Relaxed structures: Pnma SrZrO3(001) on Pnma LaLuO3(100)

1 cell of SrZrO3(001) on 1 of LaLuO3(100), with [100] along [001]; the film is strained by +1.1% and −0.8% in the plane and +0.0% along its normal. The learned potential PET-MAD placed the film on the substrate, for up to three pairs of terminations. DFT then relaxed up to 6 Å on each side of the interface, with the rest of the substrate held and the rest of the film rigid, and the same atoms of each slab alone.

The interface (14 La, 14 Lu, 84 O, 14 Sr and 14 Zr atoms), relaxed in r2SCAN+rVV10:
140
Lattice="5.7778 0 0 0 8.2952 0 0 0 53.76" pbc="T T F"
O 3.693 0.135 6.93
O 3.691 4.013 6.93
O 0.62 2.074 7.475
La 2.971 6.224 7.573
Lu 5.632 0.097 7.828
Lu 5.629 4.053 7.826
La 2.863 2.075 7.933
O 5.24 6.221 7.982
O 1.671 4.697 8.968
O 1.673 7.745 8.967
O 4.712 0.478 9.652
O 4.71 3.668 9.651
O 2.211 2.074 10.434
La 0.128 6.221 10.42
Lu 2.869 0.005 10.732
Lu 2.869 4.143 10.733
O 3.552 6.222 10.988
La 5.707 2.074 11.093
O 1.131 4.659 11.94
O 1.131 7.784 11.94
O 4.02 0.511 12.568
O 4.02 3.636 12.568
O 0.673 2.074 13.462
La 2.809 6.221 13.454
Lu 0 0 13.743
Lu 0 4.148 13.743
La 2.969 2.074 14.032
O 5.105 6.221 14.025
O 1.758 4.659 14.918
O 1.758 7.784 14.918
O 4.647 0.511 15.546
O 4.647 3.636 15.546
O 2.216 2.074 16.44
La 0.08 6.221 16.432
Lu 2.889 0 16.721
Lu 2.889 4.148 16.721
La 5.698 2.074 17.01
O 3.562 6.221 17.003
O 1.131 4.659 17.896
O 1.131 7.784 17.896
O 4.02 0.511 18.524
O 4.02 3.636 18.524
O 0.673 2.074 19.418
La 2.809 6.221 19.41
Lu 0 0 19.699
Lu 0 4.148 19.699
La 2.969 2.074 19.988
O 5.105 6.221 19.981
O 1.758 4.659 20.874
O 1.758 7.784 20.874
O 4.647 0.513 21.495
O 4.647 3.635 21.495
O 2.221 2.073 22.421
La 0.081 6.221 22.406
Lu 2.892 4.149 22.666
Lu 2.892 8.293 22.666
La 5.689 2.073 22.982
O 3.558 6.221 22.962
O 1.156 4.659 23.869
O 1.155 7.782 23.869
O 4.048 0.51 24.44
O 4.048 3.637 24.441
O 0.63 2.073 25.42
La 2.83 6.22 25.364
Lu 5.764 4.173 25.661
Lu 5.764 8.267 25.661
La 2.956 2.073 25.877
O 5.106 6.22 25.874
O 1.779 4.573 26.834
O 1.779 7.866 26.834
O 4.515 0.427 27.375
O 4.515 3.717 27.375
O 2.426 2.072 28.355
Sr 0.048 6.22 28.471
Zr 2.893 4.152 28.562
Zr 2.893 8.287 28.562
Sr 5.71 2.072 28.797
O 3.234 6.219 28.809
O 1.183 4.194 29.779
O 1.182 8.245 29.779
O 4.06 0.358 30.265
O 4.06 3.785 30.265
O 5.498 6.219 31.101
Sr 2.958 6.219 31.42
Sr 2.71 2.071 31.456
Zr 5.725 4.189 31.463
Zr 5.725 8.249 31.463
O 0.146 2.071 31.726
O 1.613 4.467 32.701
O 1.613 7.971 32.701
O 4.513 4.462 33.134
O 4.514 7.976 33.134
O 2.946 2.071 33.946
Sr 0.128 6.219 34.321
Sr 5.564 2.071 34.395
Zr 2.846 4.144 34.358
Zr 2.846 8.293 34.358
O 2.746 6.219 34.769
O 1.178 0.315 35.581
O 1.179 3.828 35.581
O 4.067 0.315 36.026
O 4.068 3.827 36.025
O 5.634 6.219 36.837
Sr 2.675 2.071 37.212
Zr 5.735 4.145 37.249
Zr 5.735 8.293 37.249
Sr 3.017 6.219 37.286
O 0.057 2.071 37.66
O 1.624 4.463 38.472
O 1.625 7.975 38.472
O 4.513 4.462 38.917
O 4.514 7.976 38.916
O 2.946 2.071 39.728
Zr 2.846 4.144 40.14
Sr 0.128 6.219 40.103
Zr 2.846 8.293 40.14
Sr 5.564 2.071 40.177
O 2.746 6.219 40.551
O 1.178 0.315 41.363
O 1.179 3.828 41.363
O 4.067 0.315 41.808
O 4.068 3.827 41.807
O 5.628 6.22 42.662
Sr 2.671 2.073 42.989
Sr 3.024 6.221 43.018
Zr 5.699 0.007 43.057
Zr 5.699 4.138 43.056
O 0.111 2.072 43.436
O 1.754 4.38 44.11
O 1.754 8.056 44.112
O 4.561 4.336 44.748
O 4.56 8.104 44.748
O 3.021 2.073 45.844
Sr 5.596 2.075 45.942
Zr 2.625 4.189 45.867
Zr 2.624 8.252 45.868
Sr 5.622 6.223 46.11
O 3.041 6.221 46.268
O 0.952 0.051 46.821
O 0.953 4.093 46.82

The strained slab of Pnma SrZrO3(001) alone (42 O, 14 Sr and 14 Zr atoms), relaxed in r2SCAN+rVV10:
70
Lattice="5.7778 0 0 0 8.2952 0 0 0 33.6" pbc="T T F"
O 4.727 4.193 7.227
O 4.727 8.24 7.227
O 2.638 2.069 7.779
Sr 0.072 2.069 7.923
Sr 0.092 6.216 8.106
Zr 3.059 0.037 8.184
Zr 3.058 4.1 8.184
O 2.672 6.216 8.207
O 1.129 0.179 9.302
O 1.129 3.958 9.302
O 3.929 0.231 9.938
O 3.929 3.905 9.938
O 5.572 6.216 10.608
Sr 2.654 2.068 11.028
Zr 5.759 4.15 10.993
Zr 5.76 8.282 10.993
Sr 3.008 6.216 11.058
O 0.053 2.068 11.378
O 1.609 4.455 12.243
O 1.609 7.977 12.243
O 4.514 4.459 12.686
O 4.514 7.973 12.686
O 2.946 2.068 13.498
Sr 5.565 2.068 13.946
Zr 2.846 4.141 13.909
Sr 0.128 6.216 13.872
Zr 2.846 8.29 13.909
O 2.746 6.216 14.32
O 1.179 0.312 15.132
O 1.18 3.825 15.133
O 4.067 0.312 15.577
O 4.069 3.825 15.576
O 5.635 6.216 16.389
Sr 2.676 2.068 16.763
Zr 5.736 4.142 16.8
Sr 3.017 6.216 16.837
Zr 5.735 8.29 16.8
O 0.058 2.068 17.212
O 1.624 4.46 18.023
O 1.626 7.972 18.024
O 4.514 4.459 18.468
O 4.514 7.973 18.468
O 2.946 2.068 19.28
Sr 5.565 2.068 19.728
Zr 2.846 4.141 19.691
Sr 0.128 6.216 19.654
Zr 2.846 8.29 19.691
O 2.746 6.216 20.102
O 1.179 0.312 20.915
O 1.18 3.825 20.915
O 4.067 0.312 21.359
O 4.069 3.825 21.358
O 5.629 6.217 22.214
Sr 2.671 2.07 22.541
Zr 5.7 0.004 22.609
Zr 5.7 4.135 22.608
Sr 3.025 6.218 22.569
O 0.112 2.069 22.987
O 1.755 4.377 23.662
O 1.754 8.053 23.663
O 4.562 4.333 24.299
O 4.561 8.101 24.299
O 3.021 2.07 25.395
Zr 2.625 4.186 25.418
Zr 2.625 8.249 25.419
Sr 5.596 2.072 25.493
Sr 5.622 6.22 25.662
O 3.042 6.218 25.82
O 0.953 0.048 26.372
O 0.954 4.09 26.372

The interface (14 La, 14 Lu, 84 O, 14 Sr and 14 Zr atoms), relaxed in r2SCAN+rVV10:
140
Lattice="5.7778 0 0 0 8.2952 0 0 0 53.76" pbc="T T F"
O 3.693 0.135 6.825
O 3.691 4.013 6.825
O 0.62 2.074 7.37
La 2.971 6.224 7.468
Lu 5.632 0.097 7.723
Lu 5.629 4.053 7.721
La 2.863 2.075 7.828
O 5.24 6.221 7.877
O 1.671 4.697 8.863
O 1.673 7.745 8.862
O 4.712 0.478 9.547
O 4.71 3.668 9.546
O 2.211 2.074 10.33
La 0.128 6.221 10.316
Lu 2.869 0.005 10.627
Lu 2.869 4.143 10.628
O 3.552 6.222 10.883
La 5.707 2.074 10.988
O 1.131 4.659 11.835
O 1.131 7.784 11.835
O 4.02 0.511 12.463
O 4.02 3.636 12.463
La 2.809 6.221 13.349
O 0.673 2.074 13.357
Lu 0 0 13.638
Lu 0 4.148 13.638
La 2.969 2.074 13.927
O 5.105 6.221 13.92
O 1.758 4.659 14.813
O 1.758 7.784 14.813
O 4.647 0.511 15.441
O 4.647 3.636 15.441
O 2.216 2.074 16.335
La 0.08 6.221 16.327
Lu 2.889 0 16.616
Lu 2.889 4.148 16.616
La 5.698 2.074 16.905
O 3.562 6.221 16.898
O 1.131 4.659 17.791
O 1.131 7.784 17.791
O 4.02 0.511 18.419
O 4.02 3.636 18.419
O 0.673 2.074 19.313
La 2.809 6.221 19.305
Lu 0 0 19.594
Lu 0 4.148 19.594
La 2.969 2.074 19.884
O 5.105 6.221 19.876
O 1.758 4.659 20.769
O 1.758 7.784 20.769
O 4.628 0.494 21.391
O 4.628 3.656 21.388
O 2.192 2.08 22.313
La 0.043 6.23 22.312
Lu 2.86 4.173 22.57
Lu 2.856 8.283 22.571
La 5.653 2.076 22.853
O 3.541 6.229 22.928
O 1.14 4.693 23.799
O 1.118 7.788 23.781
O 3.987 0.546 24.314
O 4.003 3.602 24.292
O 0.559 2.091 25.286
La 2.753 6.239 25.405
Lu 5.676 0.002 25.52
Lu 5.67 4.18 25.511
La 2.889 2.085 25.732
O 5.051 6.24 25.771
O 1.616 8.033 26.799
O 1.559 4.452 26.851
O 4.324 3.623 27.111
O 4.376 0.563 27.159
O 3.2 6.243 28.142
Zr 2.87 4.217 28.444
Sr 5.719 6.253 28.413
Zr 2.87 8.28 28.443
Sr 5.697 2.13 28.517
O 2.465 2.095 28.641
O 4.405 4.342 29.83
O 4.335 8.129 29.888
O 1.505 4.546 30.01
O 1.445 7.931 29.959
O 0.129 2.098 31.006
Sr 2.966 6.253 31.301
Zr 5.731 0.029 31.391
Sr 2.727 2.103 31.356
Zr 5.738 4.177 31.394
O 5.615 6.247 31.794
O 4.089 0.389 32.629
O 4.08 3.826 32.611
O 1.198 0.342 33.038
O 1.197 3.857 33.038
O 2.765 6.247 33.849
Sr 5.583 2.099 34.224
Zr 2.865 0.025 34.261
Zr 2.865 4.174 34.261
Sr 0.147 6.247 34.298
O 2.965 2.099 34.672
O 4.533 4.49 35.484
O 4.532 8.003 35.484
O 1.644 4.49 35.929
O 1.643 8.003 35.928
O 0.077 2.099 36.741
Sr 3.036 6.247 37.115
Zr 5.754 0.025 37.152
Sr 2.695 2.099 37.189
Zr 5.754 4.173 37.152
O 5.654 6.247 37.563
O 4.087 0.343 38.375
O 4.086 3.855 38.376
O 1.198 0.342 38.82
O 1.197 3.857 38.82
O 2.765 6.247 39.632
Zr 2.865 0.025 40.043
Sr 5.583 2.099 40.006
Zr 2.865 4.174 40.043
Sr 0.147 6.247 40.08
O 2.965 2.099 40.454
O 4.533 4.49 41.266
O 4.532 8.003 41.267
O 1.644 4.49 41.711
O 1.643 8.003 41.71
O 5.734 2.113 42.539
Zr 5.735 0.025 42.938
Sr 2.799 2.064 42.94
Sr 3 6.249 42.944
Zr 0.018 4.174 42.952
O 5.704 6.251 43.323
O 3.961 3.994 44.024
O 1.466 0.47 44.29
O 4.319 0.212 44.445
O 1.125 3.919 44.696
O 2.748 6.257 45.657
Zr 3.059 4.138 45.775
Sr 5.773 6.218 45.837
Zr 2.551 0.087 45.862
Sr 5.651 2.06 45.923
O 2.958 2.09 46.177
O 4.715 4.272 46.761
O 0.901 8.264 46.877

The strained slab of Pnma SrZrO3(001) alone (42 O, 14 Sr and 14 Zr atoms), relaxed in r2SCAN+rVV10:
70
Lattice="5.7778 0 0 0 8.2952 0 0 0 33.6" pbc="T T F"
O 4.407 0.106 7.097
O 0.604 4.112 7.166
O 2.352 6.297 7.783
Sr 5.445 6.32 8.021
Zr 2.749 0.004 8.09
Sr 5.328 2.156 8.114
Zr 2.257 4.237 8.146
O 2.564 2.132 8.268
O 4.187 4.474 9.244
O 0.94 8.204 9.452
O 3.775 7.976 9.717
O 1.354 4.371 9.898
O 5.377 2.14 10.623
Zr 5.356 0.065 11.011
Sr 2.344 2.121 10.989
Zr 5.309 4.206 10.983
Sr 2.526 6.265 10.996
O 5.378 6.279 11.376
O 3.659 3.946 12.19
O 3.727 0.423 12.311
O 0.791 0.377 12.665
O 0.79 3.891 12.665
O 2.358 6.281 13.477
Zr 2.458 0.059 13.889
Sr 5.177 2.134 13.852
Zr 2.458 4.208 13.889
Sr 5.518 6.281 13.926
O 2.559 2.134 14.3
O 4.126 4.525 15.112
O 4.125 8.037 15.112
O 1.238 4.525 15.557
O 1.236 8.037 15.556
O 5.448 2.134 16.368
Sr 2.629 6.281 16.743
Zr 5.347 0.06 16.78
Sr 2.288 2.134 16.817
Zr 5.347 4.207 16.78
O 5.247 6.281 17.191
O 3.68 0.378 18.003
O 3.679 3.89 18.003
O 0.791 0.377 18.448
O 0.79 3.891 18.448
O 2.358 6.281 19.259
Sr 5.177 2.134 19.634
Zr 2.458 0.059 19.671
Zr 2.458 4.208 19.671
Sr 5.518 6.281 19.708
O 2.559 2.134 20.082
O 4.126 4.525 20.894
O 4.125 8.037 20.894
O 1.238 4.525 21.339
O 1.236 8.037 21.338
O 5.327 2.147 22.167
Zr 5.328 0.059 22.565
Sr 2.392 2.098 22.568
Zr 5.389 4.208 22.579
Sr 2.593 6.283 22.572
O 5.297 6.285 22.951
O 3.554 4.028 23.652
O 1.06 0.504 23.918
O 3.912 0.246 24.073
O 0.719 3.954 24.323
O 2.341 6.291 25.284
Zr 2.652 4.172 25.403
Zr 2.144 0.121 25.49
Sr 5.367 6.252 25.465
Sr 5.244 2.094 25.551
O 2.551 2.124 25.805
O 4.308 4.307 26.389
O 0.494 0.003 26.505
